Relaxed structures: I222 Ag2BaSnSe4(100) on F-43m ZnS(110)

2 cells of Ag2BaSnSe4(100) on 6 of ZnS(110), with [010] along [1-10]; the film is strained by +1.6% and −3.5% in the plane and +0.5% along its normal. The learned potential PET-MAD placed the film on the substrate, for up to three pairs of terminations. DFT then relaxed up to 6 Å on each side of the interface, with the rest of the substrate held and the rest of the film rigid, and the same atoms of each slab alone.

The interface (28 Ag, 14 Ba, 60 S, 56 Se, 14 Sn and 60 Zn atoms), relaxed in r2SCAN+rVV10:
232
Lattice="7.595 0 0 0 16.1114 0 0 0 57.6" pbc="T T F"
S 3.796 4.121 7.104
S 7.593 4.121 7.104
S 3.796 9.491 7.104
S 7.593 9.491 7.104
S 3.796 14.861 7.104
S 7.593 14.861 7.104
Zn 1.896 3.067 7.669
Zn 5.693 3.067 7.669
Zn 1.896 8.438 7.669
Zn 5.693 8.438 7.669
Zn 1.896 13.809 7.669
Zn 5.693 13.809 7.669
Zn 0.002 5.366 9.044
Zn 3.799 5.366 9.044
Zn 0.002 10.737 9.044
Zn 3.799 10.737 9.044
Zn 0.002 16.107 9.044
Zn 3.799 16.107 9.044
S 1.9 1.343 9.145
S 5.697 1.343 9.145
S 1.9 6.714 9.145
S 5.697 6.714 9.145
S 1.9 12.084 9.145
S 5.697 12.084 9.145
S 0.001 4.047 11.002
S 3.799 4.047 11.002
S 0.001 9.418 11.002
S 3.799 9.418 11.002
S 0.001 14.788 11.002
S 3.799 14.788 11.002
Zn 1.9 2.696 11.052
Zn 5.697 2.696 11.052
Zn 1.9 8.066 11.052
Zn 5.697 8.066 11.052
Zn 1.9 13.437 11.052
Zn 5.697 13.437 11.052
Zn 0 0 12.922
Zn 3.798 0 12.922
S 1.899 1.343 12.922
S 5.696 1.343 12.922
Zn 0 5.37 12.922
Zn 3.798 5.37 12.922
S 1.899 6.713 12.922
S 5.696 6.713 12.922
Zn 0 10.741 12.922
Zn 3.798 10.741 12.922
S 1.899 12.084 12.922
S 5.696 12.084 12.922
Zn 1.899 2.685 14.821
Zn 5.696 2.685 14.821
S 0 4.028 14.821
S 3.798 4.028 14.821
Zn 1.899 8.056 14.821
Zn 5.696 8.056 14.821
S 0 9.398 14.821
S 3.798 9.398 14.821
Zn 1.899 13.426 14.821
Zn 5.696 13.426 14.821
S 0 14.769 14.821
S 3.798 14.769 14.821
Zn 0 0 16.72
Zn 3.798 0 16.72
S 1.899 1.343 16.72
S 5.696 1.343 16.72
Zn 0 5.37 16.72
Zn 3.798 5.37 16.72
S 1.899 6.713 16.72
S 5.696 6.713 16.72
Zn 0 10.741 16.72
Zn 3.798 10.741 16.72
S 1.899 12.084 16.72
S 5.696 12.084 16.72
Zn 1.899 2.685 18.619
Zn 5.696 2.685 18.619
S 0 4.028 18.619
S 3.798 4.028 18.619
Zn 1.899 8.056 18.619
Zn 5.696 8.056 18.619
S 0 9.398 18.619
S 3.798 9.398 18.619
Zn 1.899 13.426 18.619
Zn 5.696 13.426 18.619
S 0 14.769 18.619
S 3.798 14.769 18.619
Zn 3.8 0.008 20.494
S 1.905 1.336 20.507
S 5.701 1.341 20.496
Zn 3.795 5.433 20.459
Zn 0.013 5.451 20.46
Zn -0.001 10.722 20.532
S 1.895 12.073 20.523
S 5.691 12.063 20.519
Zn 0.007 16.106 20.489
S 1.907 6.777 20.571
S 5.695 6.766 20.561
Zn 3.785 10.704 20.557
Zn 5.741 2.81 22.301
S 0.071 4.023 22.273
S 3.794 4.041 22.344
S 3.816 14.758 22.349
Zn 1.938 2.651 22.439
Zn 1.953 13.389 22.449
Zn 5.671 13.382 22.444
S 0.014 14.733 22.387
Zn 5.666 8.085 22.549
S 3.751 9.414 22.504
S 7.58 9.404 22.46
Zn 1.856 8.043 22.59
Zn 0.135 0.423 23.738
Zn 3.739 5.7 23.884
S 5.727 1.407 24.138
Zn 3.822 0.009 24.172
Zn 7.497 5.224 24.204
Zn 0.051 10.938 24.189
S 1.998 1.423 24.393
S 5.698 6.661 24.407
Zn 3.773 10.855 24.4
S 5.69 12.17 24.382
S 1.928 12.3 24.447
S 1.778 6.611 24.501
Se 7.306 3.807 26.198
Se 3.871 9.115 26.212
Se 0.37 9.926 26.389
Se 4.395 15.493 26.436
Ba 7.209 13.62 26.709
Sn 5.779 1.665 26.806
Ag 1.67 7.557 26.957
Ag 2.259 0.567 27.357
Ba 5.301 5.963 27.578
Sn 5.75 9.999 27.634
Ag 1.73 3.385 27.728
Ag 2.375 11.222 27.72
Se 7.484 0.427 28.298
Se 4.108 2.925 28.47
Se 4.719 12.119 28.571
Se 6.718 8.305 29.245
Se 2.757 7.1 29.357
Se 0.54 12.236 29.449
Se 7.532 4.192 29.681
Se 3.254 15.239 29.676
Ag 4.923 8.245 30.935
Ag 5.209 3.339 30.977
Sn 1.471 5.639 31.03
Ag 5.348 11.525 31.024
Sn 1.696 13.813 31.026
Ba 1.53 1.624 31.089
Ag 5.417 15.408 31.113
Ba 1.476 9.667 31.194
Se 3.004 4.209 32.521
Se 0.032 7.079 32.523
Se 3.004 12.264 32.521
Se 0.032 15.134 32.523
Se 3.827 0.187 33.147
Se 6.804 3.051 33.146
Se 3.827 8.243 33.147
Se 6.804 11.107 33.146
Sn 5.316 1.618 34.627
Ag 1.516 4.162 34.626
Ba 5.315 5.646 34.627
Ag 1.521 7.125 34.626
Sn 5.316 9.674 34.627
Ag 1.516 12.217 34.626
Ba 5.315 13.702 34.627
Ag 1.521 15.181 34.626
Se 6.802 0.181 36.108
Se 3.83 3.051 36.11
Se 6.802 8.236 36.108
Se 3.83 11.107 36.11
Se 0.03 4.215 36.734
Se 3.006 7.079 36.733
Se 0.03 12.271 36.734
Se 3.006 15.134 36.733
Ag 5.314 0.134 38.214
Ba 1.517 1.618 38.215
Ag 5.318 3.098 38.213
Sn 1.519 5.646 38.214
Ag 5.314 8.19 38.214
Ba 1.517 9.674 38.215
Ag 5.318 11.153 38.213
Sn 1.519 13.702 38.214
Se 3.004 4.209 39.695
Se 0.032 7.079 39.697
Se 3.004 12.264 39.695
Se 0.032 15.134 39.697
Se 3.827 0.187 40.321
Se 6.804 3.051 40.321
Se 3.827 8.243 40.321
Se 6.804 11.107 40.321
Sn 5.316 1.618 41.801
Ag 1.516 4.162 41.801
Ba 5.315 5.646 41.802
Ag 1.521 7.125 41.8
Sn 5.316 9.674 41.801
Ag 1.516 12.217 41.801
Ba 5.315 13.702 41.802
Ag 1.521 15.181 41.8
Se 6.802 0.181 43.283
Se 3.83 3.051 43.285
Se 6.802 8.236 43.283
Se 3.83 11.107 43.285
Se 0.03 4.215 43.909
Se 3.006 7.079 43.908
Se 0.03 12.271 43.909
Se 3.006 15.134 43.908
Ba 1.518 1.619 45.312
Ba 1.518 9.675 45.312
Sn 1.521 5.646 45.387
Sn 1.521 13.701 45.387
Ag 5.248 0.04 45.454
Ag 5.381 3.196 45.457
Ag 5.248 8.096 45.454
Ag 5.381 11.251 45.457
Se 3.092 4.239 46.77
Se 7.543 7.052 46.772
Se 3.092 12.294 46.77
Se 7.543 15.108 46.772
Se 3.7 0.261 47.676
Se 6.935 2.98 47.676
Se 3.7 8.317 47.676
Se 6.935 11.036 47.676
Ag 1.259 0.194 48.833
Ag 1.787 3.031 48.832
Ba 5.316 5.646 48.824
Ag 1.259 8.249 48.833
Ag 1.787 11.087 48.832
Ba 5.316 13.701 48.824
Sn 5.318 1.62 49.194
Sn 5.318 9.676 49.194
Se 6.826 0.079 50.495
Se 3.812 3.156 50.497
Se 6.826 8.135 50.495
Se 3.812 11.212 50.497

The strained slab of I222 Ag2BaSnSe4(100) alone (28 Ag, 14 Ba, 56 Se and 14 Sn atoms), relaxed in r2SCAN+rVV10:
112
Lattice="7.595 0 0 0 16.1114 0 0 0 38.4" pbc="T T F"
Se 3.81 0.072 6.925
Se 6.834 3.151 6.928
Se 3.812 8.128 6.924
Se 6.835 11.208 6.929
Sn 5.321 1.611 8.214
Sn 5.322 9.667 8.214
Ag 1.81 0.214 8.622
Ag 1.24 3.012 8.624
Ba 5.32 5.64 8.61
Ag 1.811 8.271 8.62
Ag 1.24 11.069 8.625
Ba 5.32 13.695 8.61
Se 6.942 0.266 9.741
Se 3.699 2.957 9.741
Se 6.944 8.321 9.74
Se 3.7 11.011 9.741
Se 7.541 4.23 10.663
Se 3.098 7.048 10.662
Se 7.541 12.285 10.663
Se 3.098 15.104 10.663
Ag 5.388 0.067 11.96
Ag 5.248 3.164 11.963
Sn 1.523 5.638 12.044
Ag 5.388 8.118 11.959
Ag 5.247 11.216 11.964
Sn 1.523 13.694 12.045
Ba 1.521 1.611 12.133
Ba 1.521 9.666 12.133
Se 3.009 4.202 13.51
Se 0.037 7.072 13.511
Se 3.009 12.258 13.51
Se 0.037 15.128 13.511
Se 3.832 0.181 14.136
Se 6.809 3.045 14.135
Se 3.832 8.236 14.136
Se 6.809 11.1 14.135
Sn 5.321 1.612 15.616
Ag 1.521 4.155 15.615
Ba 5.32 5.64 15.616
Ag 1.526 7.119 15.615
Sn 5.321 9.667 15.616
Ag 1.521 12.211 15.615
Ba 5.32 13.695 15.616
Ag 1.526 15.175 15.615
Se 6.807 0.174 17.097
Se 3.835 3.044 17.099
Se 6.807 8.23 17.097
Se 3.835 11.1 17.099
Se 0.035 4.208 17.723
Se 3.011 7.072 17.722
Se 0.035 12.264 17.723
Se 3.011 15.128 17.722
Ag 5.319 0.127 19.202
Ba 1.522 1.612 19.203
Ag 5.323 3.091 19.202
Sn 1.524 5.639 19.203
Ag 5.319 8.183 19.202
Ba 1.522 9.668 19.203
Ag 5.323 11.147 19.202
Sn 1.524 13.695 19.203
Se 3.009 4.202 20.684
Se 0.037 7.072 20.686
Se 3.009 12.258 20.684
Se 0.037 15.128 20.686
Se 3.832 0.181 21.31
Se 6.809 3.045 21.309
Se 3.832 8.236 21.31
Se 6.809 11.1 21.309
Sn 5.321 1.612 22.791
Ag 1.521 4.155 22.79
Ba 5.32 5.64 22.791
Ag 1.526 7.119 22.789
Sn 5.321 9.667 22.791
Ag 1.521 12.211 22.79
Ba 5.32 13.695 22.791
Ag 1.526 15.175 22.789
Se 6.807 0.174 24.272
Se 3.835 3.044 24.273
Se 6.807 8.23 24.272
Se 3.835 11.1 24.273
Se 0.035 4.208 24.898
Se 3.011 7.072 24.897
Se 0.035 12.264 24.898
Se 3.011 15.128 24.897
Ba 1.523 1.613 26.301
Ba 1.523 9.668 26.301
Ag 5.253 0.034 26.443
Ag 5.386 3.189 26.445
Sn 1.526 5.639 26.376
Ag 5.253 8.09 26.443
Ag 5.386 11.245 26.445
Sn 1.526 13.695 26.376
Se 3.097 4.232 27.759
Se 7.548 7.046 27.761
Se 3.097 12.288 27.759
Se 7.548 15.101 27.761
Se 3.705 0.255 28.665
Se 6.94 2.974 28.665
Se 3.705 8.31 28.665
Se 6.94 11.03 28.665
Ag 1.264 0.187 29.822
Ag 1.792 3.024 29.821
Ba 5.321 5.639 29.813
Ag 1.264 8.243 29.822
Ag 1.792 11.08 29.821
Ba 5.321 13.695 29.813
Sn 5.323 1.614 30.183
Sn 5.323 9.669 30.183
Se 6.831 0.073 31.484
Se 3.817 3.15 31.486
Se 6.831 8.128 31.484
Se 3.817 11.205 31.486
